Relaxed surfaces of Ti2W3N5 (Amm2)

Miller indices refer to the conventional cell with roughly a = 5.6 Å, b = 2.9 Å, c = 24.8 Å. A slab's termination, or an adsorbate's site, needn't be the most stable one. Unless it was free, the lattice is the bulk crystal's, which may come from another functional.

A (001) slab (10 N, 4 Ti and 6 W atoms), relaxed in r2SCAN with the first 8 atoms held:
20
Lattice="2.8545 0 0 0 5.5875 0 0 0 25.4742" pbc="T T F"
N 0 1.38 10.698
N 0 4.208 10.698
Ti 0 0 12.34
W 0 2.794 12.364
N 1.427 1.413 13.174
N 1.427 4.175 13.174
W 1.427 0 14.832
Ti 1.427 2.794 14.795
W 0 0 7.427
W 0 2.794 7.414
N 1.427 1.388 8.221
N 1.427 4.199 8.221
W 1.427 0 9.895
Ti 1.427 2.794 9.854
N 0 1.371 15.629
N 0 4.216 15.629
W 0 2.794 17.322
Ti 0 0 17.361
N 1.427 1.454 17.939
N 1.427 4.133 17.939

A (001) slab (10 N, 4 Ti and 6 W atoms), relaxed in r2SCAN with the first 8 atoms held:
20
Lattice="2.8545 0 0 0 5.5875 0 0 0 25.4507" pbc="T T F"
N 0 1.413 10.671
N 0 4.175 10.671
W 0 0 12.329
Ti 0 2.794 12.292
N 1.427 1.384 13.146
N 1.427 4.203 13.146
Ti 1.427 0 14.762
W 1.427 2.794 14.784
W 0 0 7.429
Ti 0 2.794 7.381
N 1.427 1.403 8.178
N 1.427 4.185 8.178
Ti 1.427 0 9.819
W 1.427 2.794 9.859
N 0 1.413 15.587
N 0 4.174 15.587
W 0 2.794 17.241
W 0 0 17.255
N 1.427 1.396 17.964
N 1.427 4.192 17.964

A (015) slab (50 N, 20 Ti and 30 W atoms), relaxed in r2SCAN with the first 40 atoms held:
100
Lattice="5.5875 0 0 0 14.2793 0 0 0 25.4697" pbc="T T F"
W 0 1.438 10.68
Ti 2.794 1.406 10.661
Ti 0 4.259 10.659
W 2.794 4.278 10.67
W 0 7.13 10.669
W 2.794 7.114 10.659
W 0 10.008 10.681
Ti 2.794 9.995 10.674
Ti 0 12.845 10.67
W 2.794 12.866 10.682
N 1.384 1.432 12.324
N 4.203 1.432 12.324
N 1.394 4.272 12.315
N 4.193 4.272 12.315
N 1.412 7.133 12.318
N 4.176 7.133 12.318
N 1.38 9.997 12.322
N 4.208 9.997 12.322
N 1.413 12.854 12.323
N 4.175 12.854 12.323
Ti 0 2.832 13.132
W 2.794 2.851 13.143
W 0 5.704 13.141
W 2.794 5.687 13.132
Ti 2.794 8.569 13.146
Ti 0 11.419 13.143
Ti 2.794 14.259 13.134
W 0 0.011 13.152
W 0 8.582 13.154
W 2.794 11.439 13.155
N 1.384 0.005 14.796
N 4.203 0.005 14.796
N 1.394 2.846 14.787
N 4.193 2.846 14.787
N 1.412 5.707 14.79
N 4.176 5.707 14.79
N 1.38 8.57 14.795
N 4.208 8.57 14.795
N 1.413 11.428 14.796
N 4.175 11.428 14.796
N 1.421 7.161 7.517
N 4.166 7.161 7.517
N 1.372 9.935 7.534
N 4.215 9.935 7.534
N 1.4 1.425 7.563
N 4.188 1.425 7.563
N 1.399 4.299 7.55
N 4.188 4.299 7.55
N 1.389 12.825 7.572
N 4.198 12.825 7.572
Ti 2.794 2.822 8.107
Ti 0 5.685 8.096
Ti 2.794 11.429 8.135
Ti 0 14.277 8.122
W 2.794 0.01 8.21
W 0 2.844 8.199
W 2.794 5.669 8.178
W 0 8.554 8.174
W 2.794 8.568 8.166
W 0 11.47 8.204
N 1.425 0.003 9.872
N 4.163 0.003 9.872
N 1.373 2.865 9.868
N 4.214 2.865 9.868
N 1.412 5.711 9.853
N 4.176 5.711 9.853
N 1.404 8.551 9.871
N 4.183 8.551 9.871
N 1.371 11.415 9.872
N 4.217 11.415 9.872
Ti 0 1.397 15.629
W 2.794 1.422 15.619
W 0 4.27 15.622
W 2.794 4.274 15.63
Ti 2.794 7.148 15.616
W 0 7.174 15.626
Ti 0 9.996 15.618
W 2.794 10.028 15.628
Ti 2.794 12.833 15.604
W 0 12.877 15.622
N 1.394 7.172 17.248
N 4.193 7.172 17.248
N 1.417 1.388 17.273
N 4.17 1.388 17.273
N 1.391 4.31 17.304
N 4.196 4.31 17.304
N 1.408 10.016 17.267
N 4.179 10.016 17.267
N 1.382 12.857 17.258
N 4.206 12.857 17.258
W 2.794 2.824 18.004
W 0 2.855 18.006
W 0 5.76 17.994
W 2.794 8.598 18.012
W 0 11.459 18.014
W 2.794 14.265 18.012
Ti 2.794 5.768 18.099
Ti 0 8.574 18.091
Ti 2.794 11.407 18.087
Ti 0 14.205 18.128

A (106) slab (40 N, 16 Ti and 24 W atoms), relaxed in r2SCAN with the first 29 atoms held:
80
Lattice="2.8545 0 0 -1.4273 20.8314 0 0 0 27.8445" pbc="T T F"
N 0 20.587 11.656
W 0 1.382 11.829
N 1.427 16.863 11.993
Ti 0 18.491 12.169
N 0 13.146 12.327
Ti 1.427 14.778 12.495
N 1.427 9.431 12.662
Ti 0 11.072 12.812
N 0 5.738 12.988
Ti 1.427 7.358 13.141
N 1.427 2.027 13.332
W 0 3.641 13.472
N 1.427 19.139 13.672
W 0 20.73 13.84
N 0 15.42 14.005
W 1.427 17.012 14.173
N 1.427 11.7 14.336
W 0 13.298 14.501
N 0 7.982 14.644
W 1.427 9.593 14.818
N 1.427 4.251 14.973
W 0 5.878 15.146
N 0 0.528 15.311
Ti 1.427 2.155 15.486
N 0 17.642 15.645
Ti 1.427 19.274 15.813
N 1.427 13.927 15.979
Ti 0 15.568 16.13
N 0 10.234 16.306
N 0 6.434 7.457
W 1.427 7.885 7.615
N 1.427 2.797 7.769
W 0 4.274 7.947
N 1.427 19.871 8.068
W 1.427 0.56 8.234
N 0 16.141 8.414
W 1.427 17.634 8.529
N 1.427 12.514 8.777
Ti 0 13.911 8.888
N 0 8.722 8.972
Ti 1.427 10.374 9.114
N 1.427 4.94 9.396
Ti 0 6.581 9.528
N 0 1.229 9.676
Ti 1.427 2.86 9.818
N 0 18.344 9.998
W 1.427 19.953 10.126
N 1.427 14.638 10.375
W 0 16.228 10.511
N 0 10.931 10.664
W 1.427 12.536 10.854
N 1.427 7.23 11.033
W 0 8.833 11.157
N 0 3.496 11.353
W 1.427 5.096 11.512
Ti 1.427 11.868 16.451
N 1.427 6.506 16.673
W 0 8.123 16.81
N 0 2.786 16.99
W 1.427 4.388 17.16
N 0 19.902 17.329
W 0 0.667 17.494
N 1.427 16.191 17.661
W 0 17.787 17.822
N 0 12.511 17.975
W 1.427 14.102 18.147
N 1.427 8.766 18.274
W 0 10.41 18.453
N 0 4.919 18.619
N 1.427 1.247 18.937
Ti 1.427 6.583 18.935
Ti 0 2.902 19.091
N 1.427 18.378 19.263
Ti 0 20.027 19.402
N 0 14.687 19.596
Ti 1.427 16.355 19.751
N 1.427 11.011 19.927
W 0 12.661 20.06
N 0 7.453 20.203
W 1.427 8.919 20.345

A (013) slab (40 N, 16 Ti and 24 W atoms), relaxed in r2SCAN with the first 28 atoms held:
80
Lattice="5.5875 0 0 0 13.0883 0 0 0 25.5336" pbc="T T F"
N 1.394 0.303 11.142
N 4.193 0.303 11.142
Ti 2.794 4.679 11.146
W 0 4.693 11.151
W 2.794 1.847 11.676
W 0 1.865 11.682
N 1.384 10.604 11.687
N 4.203 10.604 11.687
N 1.413 7.798 12.226
N 4.175 7.798 12.226
Ti 0 12.131 12.216
W 2.794 12.152 12.223
N 1.38 4.992 12.765
N 4.208 4.992 12.765
Ti 2.794 9.331 12.757
W 0 9.365 12.769
N 1.412 2.179 13.302
N 4.176 2.179 13.302
Ti 0 6.543 13.302
W 2.794 6.566 13.31
Ti 2.794 3.745 13.844
W 0 3.759 13.849
N 1.394 12.457 13.839
N 4.193 12.457 13.839
W 0 0.931 14.38
W 2.794 0.913 14.374
N 1.384 9.67 14.385
N 4.203 9.67 14.385
N 1.393 6.822 7.569
N 4.194 6.822 7.569
Ti 0 8.251 7.942
W 2.794 8.157 7.997
N 1.374 3.996 8.068
N 4.213 3.996 8.068
Ti 2.794 5.473 8.412
W 0 5.583 8.455
N 1.417 1.293 8.577
N 4.17 1.293 8.577
W 0 2.768 8.978
W 2.794 2.768 8.974
N 1.406 11.596 9.134
N 4.182 11.596 9.134
Ti 0 13.073 9.444
N 1.416 8.75 9.51
N 4.171 8.75 9.51
W 2.794 13.058 9.511
Ti 2.794 10.311 10.037
W 0 10.368 10.029
N 1.376 5.903 10.097
N 4.211 5.903 10.097
N 1.403 3.103 10.639
N 4.185 3.103 10.639
Ti 0 7.473 10.6
W 2.794 7.502 10.622
N 1.413 6.856 14.907
N 4.174 6.856 14.907
Ti 0 11.196 14.933
W 2.794 11.22 14.925
Ti 2.794 8.404 15.428
W 0 8.452 15.447
N 1.395 4.056 15.487
N 4.192 4.056 15.487
N 1.422 1.24 15.995
N 4.166 1.24 15.995
Ti 0 5.57 16.034
W 2.794 5.683 16.076
W 0 2.745 16.399
N 1.409 11.508 16.545
N 4.178 11.508 16.545
Ti 2.794 2.769 16.565
W 0 0.004 16.994
W 2.794 13.048 17.024
N 1.387 8.772 17.055
N 4.201 8.772 17.055
N 1.403 6.123 17.547
N 4.184 6.123 17.547
W 2.794 10.282 17.549
Ti 0 10.247 17.646
W 0 7.453 17.964
Ti 2.794 7.531 18.063
